Relaxed structures: P63mc MoN(10-10) on F-43m GaP(110)

2 cells of MoN(10-10) on 3 of GaP(110), with [0001] along [001]; the film is strained by +0.5% and −3.6% in the plane and +2.4% along its normal. The learned potential PET-MAD placed the film on the substrate, for up to three pairs of terminations. DFT then relaxed up to 6 Å on each side of the interface, with the rest of the substrate held and the rest of the film rigid, and the same atoms of each slab alone.

The interface (30 Ga, 48 Mo, 48 N and 30 P atoms), relaxed in r2SCAN+rVV10:
156
Lattice="0 5.4344 0 -11.5282 0 0 0 0 48" pbc="T T F"
P -7.692 1.202 7.453
P -3.849 1.202 7.453
P -0.006 1.202 7.453
Ga -9.613 2.338 8.053
Ga -5.77 2.338 8.053
Ga -1.927 2.338 8.053
Ga -7.686 0.001 9.503
Ga -3.843 0.001 9.503
Ga -0.001 0.001 9.503
P -9.609 4.078 9.589
P -5.766 4.078 9.589
P -1.923 4.078 9.589
P -7.686 1.336 11.48
P -3.843 1.336 11.48
P -0.001 1.336 11.48
Ga -9.606 2.704 11.517
Ga -5.763 2.704 11.517
Ga -1.92 2.704 11.517
Ga -7.685 0 13.416
Ga -3.843 0 13.416
Ga 0 0 13.416
P -9.607 4.076 13.416
P -5.764 4.076 13.416
P -1.921 4.076 13.416
P -7.685 1.359 15.337
P -3.843 1.359 15.337
P 0 1.359 15.337
Ga -9.607 2.717 15.337
Ga -5.764 2.717 15.337
Ga -1.921 2.717 15.337
Ga -7.685 0 17.259
Ga -3.843 0 17.259
Ga 0 0 17.259
P -9.607 4.076 17.259
P -5.764 4.076 17.259
P -1.921 4.076 17.259
P -7.685 1.359 19.18
P -3.843 1.359 19.18
P 0 1.359 19.18
Ga -9.607 2.717 19.18
Ga -5.764 2.717 19.18
Ga -1.921 2.717 19.18
Ga -7.694 5.388 21.042
Ga -3.827 0.012 21.115
P -9.635 4.086 21.091
P -5.756 4.078 21.102
Ga -0.047 5.433 21.093
P -1.942 4.044 21.178
P -7.711 1.321 22.914
P -3.861 1.387 23.043
P -0.013 1.407 22.977
Ga -9.587 2.696 22.981
Ga -5.825 2.688 23.002
Ga -1.928 2.763 23.23
Ga -11.357 5.426 24.791
Ga -7.78 5.43 24.806
Ga -4.156 5.415 24.867
P -9.592 3.872 25.009
P -5.949 3.883 25.017
P -1.884 4.11 25.235
N -10.824 0.931 26.419
N -7.831 1.11 26.43
N -4.832 0.934 26.451
N -2.092 1.204 26.713
Mo -9.511 2.443 27.134
Mo -6.157 2.456 27.13
Mo -0.512 2.453 27.23
Mo -3.645 2.417 27.339
Mo -9.199 5.201 27.438
Mo -6.457 5.216 27.421
Mo -3.356 5.179 27.509
Mo -0.763 5.202 27.471
N -7.83 3.695 28.069
N -10.722 3.819 28.132
N -2.056 3.685 28.23
N -4.963 3.829 28.155
N -9.274 1.155 28.965
N -6.395 1.25 28.964
N -3.524 1.151 29.018
N -0.604 1.269 29.001
Mo -7.753 5.179 29.644
Mo -10.78 5.19 29.688
Mo -5.059 5.2 29.7
Mo -1.963 5.193 29.736
Mo -10.62 2.473 29.962
Mo -7.904 2.479 29.951
Mo -4.879 2.483 29.966
Mo -2.139 2.481 29.984
N -6.389 3.887 30.7
N -0.604 3.883 30.711
N -9.264 3.969 30.67
N -3.51 3.97 30.684
N -7.814 0.977 31.493
N -2.046 0.981 31.532
N -10.708 1.053 31.507
N -4.953 1.055 31.514
Mo -9.208 2.446 32.196
Mo -3.444 2.446 32.196
Mo -6.44 2.454 32.229
Mo -0.676 2.454 32.229
Mo -9.324 5.172 32.505
Mo -6.325 5.164 32.539
Mo -3.56 5.172 32.505
Mo -0.561 5.164 32.539
N -10.695 3.681 33.234
N -4.931 3.681 33.234
N -7.844 3.758 33.236
N -2.08 3.758 33.236
N -9.275 1.249 34.019
N -3.511 1.249 34.019
N -6.401 1.224 34.072
N -0.636 1.224 34.072
Mo -7.883 5.231 34.747
Mo -2.119 5.231 34.747
Mo -10.683 5.214 34.753
Mo -4.919 5.214 34.753
Mo -10.678 2.496 35.066
Mo -7.878 2.513 35.073
Mo -4.914 2.496 35.066
Mo -2.114 2.513 35.073
N -6.402 3.919 35.755
N -0.638 3.919 35.755
N -9.273 3.954 35.794
N -3.509 3.954 35.794
N -10.71 0.97 36.587
N -4.946 0.97 36.587
N -7.834 1.059 36.58
N -2.07 1.059 36.58
Mo -9.341 2.466 37.322
Mo -3.577 2.466 37.322
Mo -6.32 2.452 37.363
Mo -0.556 2.452 37.363
Mo -9.197 5.21 37.58
Mo -6.469 5.198 37.552
Mo -3.433 5.21 37.58
Mo -0.705 5.198 37.552
N -7.828 3.7 38.289
N -2.064 3.7 38.289
N -10.714 3.838 38.254
N -4.95 3.838 38.254
N -9.259 1.241 39.149
N -3.495 1.241 39.149
N -6.378 1.119 39.156
N -0.614 1.119 39.156
Mo -10.598 5.182 39.84
Mo -7.914 5.213 39.842
Mo -4.834 5.182 39.84
Mo -2.15 5.213 39.842
Mo -10.826 2.585 39.899
Mo -5.062 2.585 39.899
Mo -7.669 2.585 40.008
Mo -1.905 2.585 40.008
N -9.254 3.774 40.627
N -3.49 3.774 40.627
N -6.364 3.99 40.638
N -0.6 3.99 40.638

The strained slab of P63mc MoN(10-10) alone (48 Mo and 48 N atoms), relaxed in r2SCAN+rVV10:
96
Lattice="0 5.4344 0 -11.5282 0 0 0 0 28" pbc="T T F"
N -10.81 1.081 6.963
N -5.046 1.081 6.963
N -7.931 1.219 6.99
N -2.167 1.219 6.99
Mo -6.325 2.482 7.621
Mo -0.56 2.481 7.621
Mo -9.562 2.509 7.723
Mo -3.798 2.509 7.723
Mo -9.222 5.293 7.776
Mo -6.612 5.262 7.796
Mo -3.458 5.293 7.776
Mo -0.847 5.262 7.796
N -7.943 3.78 8.511
N -2.179 3.78 8.511
N -10.822 3.948 8.499
N -5.058 3.948 8.499
N -9.384 1.177 9.406
N -3.62 1.177 9.406
N -6.519 1.337 9.384
N -0.755 1.337 9.384
Mo -10.93 5.28 10.082
Mo -7.874 5.261 10.059
Mo -5.165 5.28 10.082
Mo -2.11 5.261 10.059
Mo -10.754 2.553 10.274
Mo -8.014 2.564 10.316
Mo -4.99 2.553 10.273
Mo -2.25 2.564 10.316
N -9.398 4.046 11.041
N -3.634 4.046 11.041
N -6.497 3.969 11.074
N -0.733 3.969 11.074
N -10.837 1.147 11.883
N -7.936 1.055 11.888
N -5.073 1.147 11.883
N -2.172 1.055 11.888
Mo -9.331 2.53 12.555
Mo -6.563 2.538 12.588
Mo -3.567 2.53 12.555
Mo -0.799 2.538 12.588
Mo -6.448 5.248 12.899
Mo -0.684 5.248 12.899
Mo -9.448 5.256 12.864
Mo -3.684 5.256 12.864
N -10.818 3.765 13.594
N -7.968 3.842 13.595
N -5.054 3.765 13.594
N -2.204 3.842 13.595
N -9.398 1.332 14.378
N -6.524 1.308 14.432
N -3.634 1.332 14.378
N -0.76 1.308 14.432
Mo -10.806 5.298 15.112
Mo -8.006 5.315 15.106
Mo -5.042 5.298 15.112
Mo -2.242 5.315 15.106
Mo -10.802 2.58 15.426
Mo -8.002 2.596 15.432
Mo -5.038 2.58 15.426
Mo -2.237 2.596 15.432
N -6.525 4.003 16.115
N -0.761 4.003 16.115
N -9.396 4.038 16.153
N -3.632 4.038 16.153
N -10.833 1.053 16.947
N -7.957 1.143 16.94
N -5.069 1.053 16.947
N -2.193 1.143 16.94
Mo -6.444 2.536 17.723
Mo -0.679 2.536 17.723
Mo -9.465 2.55 17.682
Mo -3.701 2.55 17.682
Mo -9.32 5.294 17.939
Mo -6.592 5.282 17.911
Mo -3.556 5.294 17.939
Mo -0.828 5.282 17.911
N -7.951 3.784 18.649
N -2.187 3.784 18.649
N -10.837 3.922 18.613
N -5.073 3.922 18.613
N -6.502 1.203 19.515
N -0.738 1.203 19.515
N -9.383 1.325 19.508
N -3.619 1.325 19.508
Mo -10.721 5.265 20.199
Mo -8.037 5.297 20.201
Mo -4.957 5.265 20.199
Mo -2.273 5.297 20.201
Mo -10.949 2.668 20.258
Mo -5.185 2.668 20.258
Mo -7.793 2.669 20.367
Mo -2.029 2.669 20.367
N -9.378 3.858 20.986
N -3.614 3.858 20.986
N -6.487 4.073 20.997
N -0.723 4.073 20.997

The interface (30 Ga, 48 Mo, 48 N and 30 P atoms), relaxed in r2SCAN+rVV10:
156
Lattice="0 5.4344 0 -11.5282 0 0 0 0 48" pbc="T T F"
P -7.692 1.202 7.455
P -3.849 1.202 7.455
P -0.006 1.202 7.455
Ga -9.613 2.338 8.055
Ga -5.77 2.338 8.055
Ga -1.927 2.338 8.055
Ga -7.686 0.001 9.505
Ga -3.843 0.001 9.505
Ga -0.001 0.001 9.505
P -9.609 4.078 9.591
P -5.766 4.078 9.591
P -1.923 4.078 9.591
P -7.686 1.336 11.482
P -3.843 1.336 11.482
P -0.001 1.336 11.482
Ga -9.606 2.704 11.519
Ga -5.763 2.704 11.519
Ga -1.92 2.704 11.519
Ga -7.685 0 13.418
Ga -3.843 0 13.418
Ga 0 0 13.418
P -9.607 4.076 13.418
P -5.764 4.076 13.418
P -1.921 4.076 13.418
P -7.685 1.359 15.339
P -3.843 1.359 15.339
P 0 1.359 15.339
Ga -9.607 2.717 15.339
Ga -5.764 2.717 15.339
Ga -1.921 2.717 15.339
Ga -7.685 0 17.261
Ga -3.843 0 17.261
Ga 0 0 17.261
P -9.607 4.076 17.261
P -5.764 4.076 17.261
P -1.921 4.076 17.261
P -7.685 1.359 19.182
P -3.843 1.359 19.182
P 0 1.359 19.182
Ga -9.607 2.717 19.182
Ga -5.764 2.717 19.182
Ga -1.921 2.717 19.182
Ga -3.834 5.389 21.045
Ga -11.482 0.001 21.098
Ga -7.701 0.011 21.114
P -5.772 4.078 21.108
P -1.893 4.087 21.088
P -9.587 4.045 21.181
P -3.817 1.323 22.916
P -11.516 1.41 22.981
P -7.669 1.384 23.043
Ga -5.703 2.683 23.008
Ga -1.94 2.703 22.98
Ga -9.602 2.765 23.233
Ga -0.163 0.002 24.803
Ga -3.762 5.433 24.808
Ga -7.359 5.406 24.859
P -5.58 3.867 25.035
P -1.941 3.895 24.994
P -9.657 4.101 25.244
N -6.699 0.939 26.448
N -0.704 0.944 26.424
N -3.714 1.113 26.429
N -9.436 1.202 26.713
Mo -2.005 2.468 27.114
Mo -5.36 2.438 27.159
Mo -7.883 2.426 27.3
Mo -11.007 2.453 27.268
Mo -5.074 5.205 27.449
Mo -2.317 5.233 27.412
Mo -10.768 5.205 27.502
Mo -8.166 5.185 27.482
N -3.684 3.708 28.049
N -0.818 3.83 28.14
N -9.462 3.696 28.22
N -6.574 3.824 28.152
N -10.916 1.179 29.001
N -5.131 1.153 28.976
N -7.994 1.266 29.023
N -2.246 1.265 28.957
Mo -3.603 5.188 29.635
Mo -9.371 5.197 29.735
Mo -6.647 5.197 29.71
Mo -0.915 5.207 29.691
Mo -3.776 2.49 29.938
Mo -9.543 2.49 29.974
Mo -6.471 2.479 29.965
Mo -0.728 2.49 29.974
N -8.01 3.885 30.703
N -2.259 3.893 30.691
N -10.89 3.987 30.694
N -5.111 3.984 30.677
N -9.436 1.01 31.498
N -6.55 1.039 31.547
N -3.671 1.003 31.454
N -0.791 1.038 31.544
Mo -8.04 2.448 32.204
Mo -2.276 2.448 32.204
Mo -10.84 2.466 32.21
Mo -5.076 2.466 32.21
Mo -10.836 5.184 32.523
Mo -8.036 5.167 32.53
Mo -5.072 5.184 32.523
Mo -2.272 5.167 32.53
N -6.558 3.74 33.203
N -0.794 3.74 33.203
N -9.432 3.715 33.257
N -3.668 3.715 33.257
N -8.001 1.207 34.04
N -2.236 1.207 34.04
N -10.85 1.283 34.042
N -5.086 1.283 34.042
Mo -6.484 5.234 34.737
Mo -0.719 5.234 34.737
Mo -9.479 5.226 34.77
Mo -3.715 5.226 34.77
Mo -6.6 2.507 35.046
Mo -0.836 2.507 35.046
Mo -9.365 2.516 35.08
Mo -3.6 2.516 35.08
N -10.873 3.893 35.776
N -5.109 3.893 35.776
N -7.976 3.99 35.77
N -2.211 3.99 35.77
N -9.43 1.035 36.587
N -6.534 1.023 36.567
N -3.666 1.035 36.587
N -0.769 1.023 36.567
Mo -7.964 2.476 37.308
Mo -2.2 2.476 37.308
Mo -10.888 2.456 37.388
Mo -5.124 2.456 37.388
Mo -10.863 5.212 37.552
Mo -7.983 5.227 37.573
Mo -5.099 5.212 37.552
Mo -2.219 5.227 37.573
N -9.421 3.783 38.255
N -6.546 3.795 38.263
N -3.657 3.783 38.255
N -0.782 3.795 38.263
N -7.98 1.248 39.143
N -2.216 1.248 39.143
N -10.864 1.113 39.173
N -5.1 1.113 39.173
Mo -9.325 5.199 39.838
Mo -6.643 5.201 39.84
Mo -3.562 5.199 39.838
Mo -0.879 5.201 39.84
Mo -9.559 2.587 39.923
Mo -6.398 2.591 39.928
Mo -3.795 2.587 39.923
Mo -0.634 2.591 39.928
N -7.984 3.774 40.61
N -2.219 3.774 40.61
N -10.863 3.984 40.627
N -5.098 3.984 40.627

The strained slab of P63mc MoN(10-10) alone (48 Mo and 48 N atoms), relaxed in r2SCAN+rVV10:
96
Lattice="0 5.4344 0 -11.5282 0 0 0 0 28" pbc="T T F"
N -6.461 1.086 6.961
N -0.697 1.086 6.961
N -9.344 1.224 6.996
N -3.579 1.224 6.996
Mo -7.732 2.49 7.627
Mo -1.968 2.49 7.627
Mo -10.97 2.516 7.73
Mo -5.206 2.516 7.73
Mo -10.645 5.307 7.784
Mo -8.021 5.272 7.803
Mo -4.881 5.307 7.784
Mo -2.257 5.272 7.803
N -9.358 3.792 8.502
N -3.594 3.792 8.503
N -6.472 3.948 8.513
N -0.708 3.948 8.513
N -10.803 1.186 9.407
N -5.039 1.186 9.407
N -7.934 1.348 9.391
N -2.17 1.348 9.391
Mo -9.288 5.27 10.06
Mo -6.577 5.29 10.091
Mo -3.524 5.27 10.06
Mo -0.813 5.29 10.091
Mo -9.443 2.573 10.314
Mo -6.4 2.563 10.288
Mo -3.679 2.573 10.314
Mo -0.636 2.563 10.288
N -7.924 3.971 11.074
N -2.16 3.971 11.074
N -10.802 4.061 11.053
N -5.038 4.061 11.053
N -9.357 1.086 11.861
N -6.479 1.127 11.925
N -3.592 1.086 11.861
N -0.715 1.127 11.925
Mo -10.764 2.547 12.577
Mo -7.964 2.53 12.571
Mo -5 2.547 12.577
Mo -2.2 2.53 12.571
Mo -7.96 5.249 12.897
Mo -2.196 5.249 12.897
Mo -10.76 5.265 12.891
Mo -4.996 5.265 12.891
N -9.356 3.797 13.624
N -6.482 3.822 13.571
N -3.592 3.797 13.624
N -0.718 3.822 13.571
N -7.924 1.288 14.407
N -2.16 1.288 14.407
N -10.774 1.365 14.409
N -5.01 1.365 14.409
Mo -9.403 5.307 15.137
Mo -6.407 5.316 15.104
Mo -3.639 5.307 15.137
Mo -0.643 5.316 15.104
Mo -9.288 2.597 15.448
Mo -6.524 2.589 15.413
Mo -3.524 2.597 15.448
Mo -0.76 2.589 15.413
N -10.797 3.975 16.144
N -5.033 3.975 16.144
N -7.899 4.072 16.137
N -2.135 4.072 16.137
N -6.457 1.104 16.934
N -0.693 1.104 16.934
N -9.354 1.117 16.954
N -3.59 1.117 16.954
Mo -7.888 2.558 17.676
Mo -2.123 2.558 17.676
Mo -10.812 2.538 17.755
Mo -5.048 2.538 17.755
Mo -10.787 5.294 17.919
Mo -7.907 5.308 17.941
Mo -5.023 5.294 17.919
Mo -2.143 5.308 17.941
N -9.345 3.865 18.622
N -6.47 3.877 18.63
N -3.581 3.865 18.622
N -0.705 3.877 18.63
N -10.788 1.195 19.54
N -5.024 1.195 19.54
N -7.904 1.329 19.51
N -2.14 1.329 19.51
Mo -9.249 5.281 20.206
Mo -6.567 5.283 20.207
Mo -3.485 5.281 20.206
Mo -0.803 5.283 20.207
Mo -9.483 2.669 20.291
Mo -6.322 2.673 20.295
Mo -3.719 2.669 20.291
Mo -0.558 2.673 20.295
N -7.907 3.856 20.977
N -2.143 3.856 20.977
N -10.786 4.065 20.994
N -5.022 4.065 20.994
